Relaxed structures: Fm-3m RbCl(110) on R-3m NaInS2(10-14)

3 cells of RbCl(110) on 3 of NaInS2(10-14), with [1-1-2] along [20-2-1]; the film is strained by +0.6% and −1.6% in the plane and +0.3% along its normal. The learned potential PET-MAD placed the film on the substrate, for up to three pairs of terminations. DFT then relaxed up to 6 Å on each side of the interface, with the rest of the substrate held and the rest of the film rigid, and the same atoms of each slab alone.

The interface (24 Cl, 21 In, 21 Na, 24 Rb and 42 S atoms), relaxed in r2SCAN+rVV10:
132
Lattice="0 7.9018 0 -11.4229 0 0 0 0 50.4" pbc="T T F"
S -9.515 6.941 7.239
S -5.707 6.941 7.239
S -1.899 6.941 7.239
Na -11.42 4.764 7.399
Na -7.612 4.764 7.399
Na -3.805 4.764 7.399
S -9.521 2.556 7.538
S -5.713 2.556 7.538
S -1.905 2.556 7.538
In -11.42 0.693 7.674
In -7.612 0.693 7.674
In -3.805 0.693 7.674
Na -9.519 6.601 10.148
Na -5.711 6.601 10.148
Na -1.904 6.601 10.148
S -7.615 0.837 10.21
S -3.807 0.837 10.21
S 0 0.837 10.21
In -9.519 2.686 10.187
In -5.711 2.686 10.187
In -1.904 2.686 10.187
S -7.615 4.488 10.279
S -3.808 4.488 10.279
S 0 4.488 10.279
S -9.519 2.686 12.846
S -5.711 2.686 12.846
S -1.904 2.686 12.846
Na -7.615 0.563 12.945
Na -3.808 0.563 12.945
Na 0 0.563 12.945
In -7.615 4.514 12.945
In -3.808 4.514 12.945
In 0 4.514 12.945
S -9.519 6.342 13.044
S -5.711 6.342 13.044
S -1.904 6.342 13.044
S -7.615 4.521 15.586
S -3.808 4.521 15.586
S 0 4.521 15.586
Na -9.519 2.398 15.685
Na -5.711 2.398 15.685
Na -1.904 2.398 15.685
In -9.519 6.348 15.685
In -5.711 6.348 15.685
In -1.904 6.348 15.685
S -7.615 0.275 15.784
S -3.808 0.275 15.784
S 0 0.275 15.784
S -9.519 6.355 18.326
S -5.711 6.355 18.326
S -1.904 6.355 18.326
In -7.615 0.281 18.425
In -3.808 0.281 18.425
In 0 0.281 18.425
Na -7.615 4.232 18.425
Na -3.808 4.232 18.425
Na 0 4.232 18.425
S -9.519 2.109 18.524
S -5.711 2.109 18.524
S -1.904 2.109 18.524
S -11.41 0.303 21.109
S -7.62 0.286 21.06
S -3.815 0.315 21.109
S -3.794 3.947 21.128
S -0.007 3.956 21.139
In -9.509 2.112 21.183
In -5.732 2.118 21.177
In -1.896 2.075 21.176
Na -9.508 6.073 21.213
Na -5.709 6.079 21.206
Na -1.923 6.119 21.235
S -7.628 3.932 21.26
In -11.403 4.115 23.64
In -3.838 4.051 23.626
S -5.711 2.222 23.826
Na -7.615 7.893 23.764
S -9.553 2.188 23.878
S -1.855 2.255 23.851
In -7.615 4.039 23.942
S -5.686 5.786 24.05
S -1.967 5.705 24.12
S -9.508 5.752 24.071
Na -3.734 0.183 24.349
Na -0.084 7.805 24.302
Cl -7.567 3.902 26.802
Cl -3.816 1.19 27.003
Rb -1.899 3.999 27.024
Rb -9.502 1.411 27.119
Cl -0.036 6.855 27.068
Rb -5.725 6.526 27.199
Rb -5.69 2.632 29.225
Rb -9.534 5.333 29.167
Cl -7.627 0.041 29.322
Rb -1.92 0.056 29.323
Cl -11.42 2.723 29.295
Cl -3.787 5.246 29.33
Rb -9.518 1.355 31.619
Cl -3.807 1.355 31.619
Cl -7.614 3.989 31.619
Rb -1.903 3.989 31.619
Rb -5.711 6.623 31.619
Cl 0.001 6.623 31.619
Cl -7.614 0.038 33.943
Rb -1.903 0.038 33.943
Rb -5.711 2.672 33.943
Cl 0.001 2.672 33.943
Rb -9.518 5.306 33.943
Cl -3.807 5.306 33.943
Rb -9.518 1.355 36.266
Cl -3.807 1.355 36.266
Cl -7.614 3.989 36.266
Rb -1.903 3.989 36.266
Rb -5.711 6.623 36.266
Cl 0.001 6.623 36.266
Cl -7.614 0.038 38.589
Rb -1.903 0.038 38.589
Rb -5.711 2.672 38.589
Cl 0.001 2.672 38.589
Rb -9.518 5.306 38.589
Cl -3.807 5.306 38.589
Rb -9.51 1.361 40.936
Rb -1.895 3.995 40.936
Rb -5.702 6.629 40.936
Cl -3.805 1.366 40.969
Cl -7.612 4 40.969
Cl -11.42 6.634 40.969
Cl -7.61 0.037 43.168
Rb -1.907 0.042 43.164
Cl -11.418 2.671 43.168
Rb -5.714 2.676 43.164
Rb -9.522 5.31 43.164
Cl -3.802 5.305 43.168

The strained slab of Fm-3m RbCl(110) alone (24 Cl and 24 Rb atoms), relaxed in r2SCAN+rVV10:
48
Lattice="0 7.9018 0 -11.4229 0 0 0 0 30.24" pbc="T T F"
Cl -11.419 6.619 7.047
Rb -9.522 1.357 7.081
Cl -3.804 1.354 7.054
Cl -7.607 3.986 7.052
Rb -1.91 3.991 7.073
Rb -5.713 6.623 7.091
Cl -7.617 0.046 9.28
Rb -1.897 0.041 9.287
Rb -5.705 2.675 9.28
Cl -0.002 2.677 9.274
Rb -9.518 5.309 9.278
Cl -3.803 5.314 9.28
Rb -9.518 1.357 11.645
Cl -3.807 1.357 11.645
Cl -7.614 3.991 11.645
Rb -1.903 3.991 11.645
Rb -5.711 6.625 11.645
Cl 0.001 6.625 11.645
Cl -7.614 0.04 13.968
Rb -1.903 0.04 13.968
Rb -5.711 2.674 13.968
Cl 0.001 2.674 13.968
Rb -9.518 5.308 13.968
Cl -3.807 5.308 13.968
Rb -9.518 1.357 16.291
Cl -3.807 1.357 16.291
Cl -7.614 3.991 16.291
Rb -1.903 3.991 16.291
Rb -5.711 6.625 16.291
Cl 0.001 6.625 16.291
Cl -7.614 0.04 18.614
Rb -1.903 0.04 18.614
Rb -5.711 2.674 18.614
Cl 0.001 2.674 18.614
Rb -9.518 5.308 18.614
Cl -3.807 5.308 18.614
Rb -9.51 1.363 20.962
Cl -3.805 1.368 20.994
Cl -7.612 4.002 20.994
Rb -1.895 3.997 20.962
Cl -11.42 6.636 20.994
Rb -5.702 6.631 20.962
Cl -7.61 0.04 23.193
Rb -1.906 0.044 23.19
Cl -11.418 2.674 23.193
Rb -5.714 2.678 23.19
Rb -9.522 5.312 23.19
Cl -3.802 5.307 23.193
